Relaxed surfaces of Y2Cu7 (R-3m)

Miller indices refer to the conventional cell with roughly a = 5.1 Å, c = 37.1 Å. A slab's termination, or an adsorbate's site, needn't be the most stable one. Unless it was free, the lattice is the bulk crystal's, which may come from another functional.

A (10-14) slab (42 Cu and 12 Y atoms), relaxed in r2SCAN with the first 18 atoms held:
54
Lattice="5.0565 0 0 0 13.6907 0 0 0 26.364" pbc="T T F"
Y 2.528 9.942 11.611
Cu 2.528 13.13 11.716
Cu 0 6.191 11.765
Cu 1.264 4.044 11.971
Cu 3.792 4.044 11.971
Cu 2.528 1.896 12.177
Cu 0 8.649 12.226
Y 0 11.837 12.331
Y 2.528 6.678 13.15
Cu 0 2.511 13.501
Cu 1.26 0.376 13.703
Cu 3.797 0.376 13.703
Cu 0 4.978 13.951
Cu 2.528 11.823 13.951
Cu 1.26 9.579 14.199
Cu 3.797 9.579 14.199
Cu 0 7.445 14.402
Y 2.528 3.277 14.753
Y 0 7.883 7.5
Cu 0 11.158 7.877
Cu 2.528 4.445 7.99
Cu 1.219 2.257 8.194
Cu 3.838 2.257 8.194
Cu 0 0.066 8.335
Cu 2.528 6.863 8.292
Y 2.528 10.019 8.273
Y 0 4.792 9.296
Cu 2.528 0.556 9.411
Cu 1.269 12.171 9.767
Cu 3.788 12.171 9.767
Cu 2.528 3.107 10.044
Cu 0 9.884 9.966
Cu 1.242 7.733 10.183
Cu 3.815 7.733 10.183
Cu 2.528 5.617 10.482
Y 0 1.397 10.79
Y 0 11.86 15.548
Cu 0 1.287 15.679
Cu 2.528 8.058 15.69
Cu 1.25 5.92 15.922
Cu 3.807 5.92 15.922
Cu 0 3.759 16.051
Cu 2.528 10.545 16.144
Y 2.528 0.024 16.534
Y 0 8.577 17.043
Cu 2.528 4.371 17.43
Cu 1.246 2.321 17.595
Cu 3.81 2.321 17.595
Cu 2.528 6.823 17.85
Cu 0 13.679 17.855
Cu 1.227 11.41 18.047
Cu 3.83 11.41 18.047
Cu 2.528 9.248 18.165
Y 0 5.105 18.486

A (01-15) slab (42 Cu and 12 Y atoms), relaxed in r2SCAN with the first 20 atoms held:
54
Lattice="5.0565 0 0 2.5283 14.374 0 0 0 26.5863" pbc="T T F"
Y 2.528 3.248 11.391
Y 2.528 9.051 11.423
Cu 5.057 12.763 11.916
Cu 5.057 10.287 12.145
Cu 1.264 0.516 12.323
Cu 3.792 0.516 12.323
Cu 5.057 7.703 12.323
Cu 5.057 5.12 12.501
Cu 5.057 2.644 12.73
Y 2.528 6.356 13.223
Y 2.528 12.159 13.255
Cu 2.528 1.895 13.982
Cu 3.788 9.171 14.038
Cu 6.325 9.171 14.038
Cu 5.057 13.779 14.209
Cu 1.26 4.012 14.38
Cu 3.797 4.012 14.38
Cu 5.057 11.289 14.436
Y 5.057 1.024 15.164
Y 5.057 6.827 15.195
Y 5.057 11.528 7.536
Cu 5.057 0.554 8.311
Cu 2.528 10.009 8.533
Cu 2.528 12.54 8.461
Cu 1.313 2.668 8.723
Cu 3.744 2.668 8.723
Cu 2.528 7.461 8.943
Cu 2.528 4.823 9.097
Y 5.057 8.629 9.276
Y 2.528 0.027 9.584
Cu 5.057 4.22 10.103
Cu 3.847 11.385 10.197
Cu 6.266 11.385 10.197
Cu 5.057 1.641 10.495
Cu 1.256 6.267 10.638
Cu 3.801 6.267 10.638
Cu 2.528 13.466 10.733
Cu 2.528 10.541 15.654
Cu 2.528 8.061 15.86
Cu 2.528 5.441 16.11
Cu 3.806 12.641 16.088
Cu 6.308 12.641 16.088
Cu 2.528 2.938 16.262
Cu 2.528 0.41 16.387
Y 5.057 9.912 16.994
Y 5.057 4.239 17.296
Cu 1.248 7.037 17.679
Cu 3.809 7.037 17.679
Cu 2.528 14.03 17.714
Cu 2.528 11.586 17.936
Cu 1.243 1.697 17.954
Cu 3.814 1.697 17.954
Cu 2.528 9.171 18.056
Y 5.057 13.234 18.705

A (11-29) slab (70 Cu and 20 Y atoms), relaxed in r2SCAN with the first 23 atoms held:
90
Lattice="8.7582 0 0 -1.4597 14.5215 0 0 0 26.0427" pbc="T T F"
Y 4.379 4.557 11.214
Cu 1.454 0.816 11.888
Cu 4.379 10.557 11.925
Cu 0.005 5.778 11.962
Y 5.839 2.036 12.635
Y 0 12.16 12.907
Cu 3.652 0.153 12.969
Cu 8.031 0.158 12.962
Cu 2.919 2.636 13.003
Cu 2.187 5.12 13.036
Cu 6.566 5.115 13.044
Cu 1.46 7.498 13.016
Cu 7.298 7.506 13.02
Cu 2.19 9.897 13.003
Cu 6.569 9.897 13.003
Cu 2.919 12.296 12.99
Cu 5.839 12.289 12.985
Y 4.379 7.634 13.099
Y 0 3.236 13.37
Cu 4.374 14.017 14.043
Cu 4.384 4.457 14.118
Cu 0 9.237 14.081
Y 1.46 0.716 14.791
Cu 0.042 8.513 7.95
Y 5.73 4.897 8.226
Cu 7.966 2.836 8.731
Y 0.124 5.83 8.735
Y 1.43 0.305 8.763
Cu 4.452 0.427 8.806
Cu 7.164 0.391 8.772
Cu 3.638 2.908 8.817
Cu 2.239 7.829 8.797
Cu 6.648 7.781 8.776
Cu 1.473 10.218 8.774
Cu 7.323 10.208 8.767
Cu 2.276 12.584 8.839
Cu 6.487 12.564 8.839
Cu 2.988 5.351 8.857
Y 4.395 10.155 8.853
Cu 5.811 2.234 9.734
Cu 4.426 7.142 9.735
Cu 0.004 11.903 9.795
Y 1.405 3.426 10.466
Cu 3.602 1.497 10.818
Cu 8.037 1.487 10.813
Cu 7.272 4.035 10.796
Cu 6.614 6.414 10.813
Y 4.38 13.439 10.783
Cu 2.125 6.451 10.884
Y 0.016 8.837 10.862
Cu 2.959 8.814 10.92
Cu 5.841 8.803 10.899
Cu 2.212 11.209 10.872
Cu 6.56 11.198 10.866
Cu 1.444 13.611 10.874
Cu 7.309 13.61 10.886
Cu 2.94 6.192 15.119
Cu 5.83 6.187 15.114
Cu 2.191 8.591 15.118
Cu 6.563 8.599 15.126
Cu 1.421 10.974 15.095
Y 4.367 10.969 15.147
Cu 7.3 10.985 15.116
Cu 2.253 13.343 15.121
Cu 7.325 1.236 15.208
Cu 2.239 3.787 15.193
Cu 6.555 3.788 15.191
Y 0.003 6.352 15.245
Cu 6.527 13.38 15.191
Y 4.433 1.855 15.544
Cu 4.382 7.893 16.209
Cu 0.031 3.038 16.268
Cu -0.044 12.654 16.268
Cu 1.394 14.446 17.146
Cu 2.206 2.368 17.192
Cu 1.412 4.819 17.244
Y 4.403 4.994 17.249
Cu 2.158 7.24 17.184
Cu 6.615 7.254 17.188
Y -0.011 9.608 17.179
Cu 2.932 9.603 17.219
Cu 5.799 9.614 17.227
Cu 2.143 11.973 17.213
Cu 6.493 12.023 17.234
Cu 6.636 2.424 17.273
Cu 7.381 4.842 17.256
Y 4.257 13.971 17.278
Y 0.114 0.372 17.786
Cu 0.014 6.67 18.039
Cu 4.341 11.305 18.079

A (11-20) slab (70 Cu and 20 Y atoms), relaxed in r2SCAN:
90
Lattice="8.7582 0 0 2.9194 12.3832 0 0 0 27.9414" pbc="T T F"
Cu 3.725 2.224 7.816
Cu 7.954 10.163 7.826
Cu 3.773 6.173 7.936
Y 5.944 0.569 8.596
Y 5.733 11.8 8.597
Cu 1.426 2.088 8.96
Cu 2.776 4.152 9
Y 5.761 4.274 9.038
Y 5.859 8.093 9.016
Cu 2.838 8.219 9.021
Cu 10.257 10.291 8.958
Cu 8.85 4.161 9.112
Cu 10.207 6.197 9.09
Cu 8.881 8.238 9.059
Cu 2.921 12.381 9.072
Cu 7.953 2.117 10.106
Cu 3.718 10.249 10.1
Cu 3.682 2.096 10.153
Cu 7.974 6.203 10.157
Cu 7.992 10.304 10.156
Cu 3.641 6.189 10.272
Cu 4.375 -0.001 11.32
Y 1.501 0.652 11.396
Cu 5.838 2.087 11.358
Cu 7.292 4.143 11.444
Cu 5.83 10.297 11.353
Y 10.178 11.736 11.397
Cu 4.371 4.137 11.501
Y 1.451 4.303 11.519
Cu 5.837 6.192 11.453
Y 10.226 8.088 11.509
Cu 7.301 8.242 11.467
Cu 4.391 8.253 11.473
Cu 3.649 2.094 12.695
Cu 8.024 2.117 12.685
Cu 3.661 6.194 12.73
Cu 8.027 6.195 12.709
Cu 3.645 10.279 12.683
Cu 8.025 10.275 12.694
Cu 8.758 0.008 13.971
Y 5.828 0.691 13.971
Cu 1.469 2.117 13.971
Cu 2.967 4.126 13.971
Cu 8.74 4.148 13.971
Y 5.874 4.292 13.971
Cu 1.465 6.196 13.971
Y 5.845 8.091 13.971
Cu 2.954 8.247 13.971
Cu 8.73 8.25 13.971
Cu 10.208 10.274 13.971
Y 5.841 11.68 13.971
Cu 3.649 2.094 15.246
Cu 3.661 6.194 15.211
Cu 8.027 6.195 15.233
Cu 8.025 10.275 15.247
Cu 8.024 2.117 15.256
Cu 3.645 10.279 15.258
Cu 4.371 4.137 16.44
Y 1.451 4.303 16.423
Y 10.226 8.088 16.432
Y 1.501 0.652 16.545
Cu 7.292 4.143 16.497
Cu 5.837 6.192 16.489
Cu 7.301 8.242 16.474
Cu 4.391 8.253 16.468
Y 10.178 11.736 16.545
Cu 4.375 -0.001 16.621
Cu 5.838 2.087 16.583
Cu 5.83 10.297 16.588
Cu 3.641 6.189 17.669
Cu 3.682 2.096 17.788
Cu 7.953 2.117 17.836
Cu 7.974 6.203 17.784
Cu 3.718 10.249 17.842
Cu 7.992 10.304 17.786
Cu 8.85 4.161 18.83
Cu 2.776 4.152 18.942
Y 5.761 4.274 18.903
Cu 10.207 6.197 18.851
Y 5.859 8.093 18.925
Cu 2.838 8.219 18.92
Cu 8.881 8.238 18.882
Cu 2.921 12.381 18.869
Cu 1.426 2.088 18.982
Cu 10.257 10.291 18.983
Y 5.944 0.569 19.345
Y 5.733 11.8 19.345
Cu 3.773 6.173 20.005
Cu 3.725 2.224 20.126
Cu 7.954 10.163 20.115

A (01-18) slab (56 Cu and 16 Y atoms), relaxed in r2SCAN with the first 27 atoms held:
72
Lattice="5.0565 0 0 0 17.0208 0 0 0 27.7405" pbc="T T F"
Cu 2.528 13.996 11.704
Y 0 3.512 11.85
Cu 2.528 16.461 12.03
Cu 0 8.031 12.098
Cu 2.528 1.999 12.429
Cu 0 10.509 12.429
Cu 2.528 4.557 12.828
Cu 0 12.988 12.76
Y 0 0.485 13.008
Cu 2.528 7.023 13.154
Cu 1.269 14.964 13.617
Cu 3.788 14.964 13.617
Y 2.528 11.877 13.719
Cu 1.264 9.007 14.022
Cu 3.792 9.007 14.022
Y 0 6.137 14.325
Cu 1.26 3.05 14.427
Cu 3.797 3.05 14.427
Cu 0 10.991 14.89
Y 2.528 0.508 15.036
Cu 0 13.457 15.216
Cu 2.528 5.026 15.284
Cu 2.528 7.505 15.615
Cu 0 16.015 15.615
Cu 2.528 9.983 15.946
Cu 0 1.553 16.014
Y 2.528 14.502 16.194
Cu 1.201 14.919 7.903
Cu 3.856 14.919 7.903
Y 0 12.131 8.122
Cu 1.279 9.128 8.243
Cu 3.778 9.128 8.243
Y 2.528 6.587 8.411
Cu 0 16.961 8.648
Cu 2.528 11.026 8.985
Cu 0 2.5 9.065
Cu 0 5.016 9.271
Cu 2.528 13.458 9.267
Cu 2.528 16.108 9.529
Cu 0 7.532 9.612
Y 2.528 3.531 9.723
Cu 0 10.033 10.065
Cu 1.269 0.968 10.476
Cu 3.787 0.968 10.476
Y 0 14.885 10.544
Cu 1.26 12.025 10.861
Cu 3.797 12.025 10.861
Cu 1.309 6.075 11.15
Cu 3.747 6.075 11.15
Y 2.528 9.05 11.102
Cu 0 4.019 16.303
Y 0 8.957 16.938
Cu 1.221 11.938 16.892
Cu 3.835 11.938 16.892
Cu 1.274 5.969 17.189
Cu 3.783 5.969 17.189
Y 2.528 3.117 17.458
Cu 1.247 0.071 17.583
Cu 3.809 0.071 17.583
Cu 2.528 7.982 17.962
Y 0 14.491 18.314
Cu 2.528 10.475 18.435
Cu 0 2.007 18.581
Cu 0 4.48 18.746
Cu 2.528 13 18.771
Cu 2.528 15.528 18.96
Cu 0 6.928 19.073
Cu 2.528 1.063 19.36
Y 0 11.417 19.624
Cu 1.245 8.853 19.79
Cu 3.811 8.853 19.79
Y 2.528 5.93 19.869
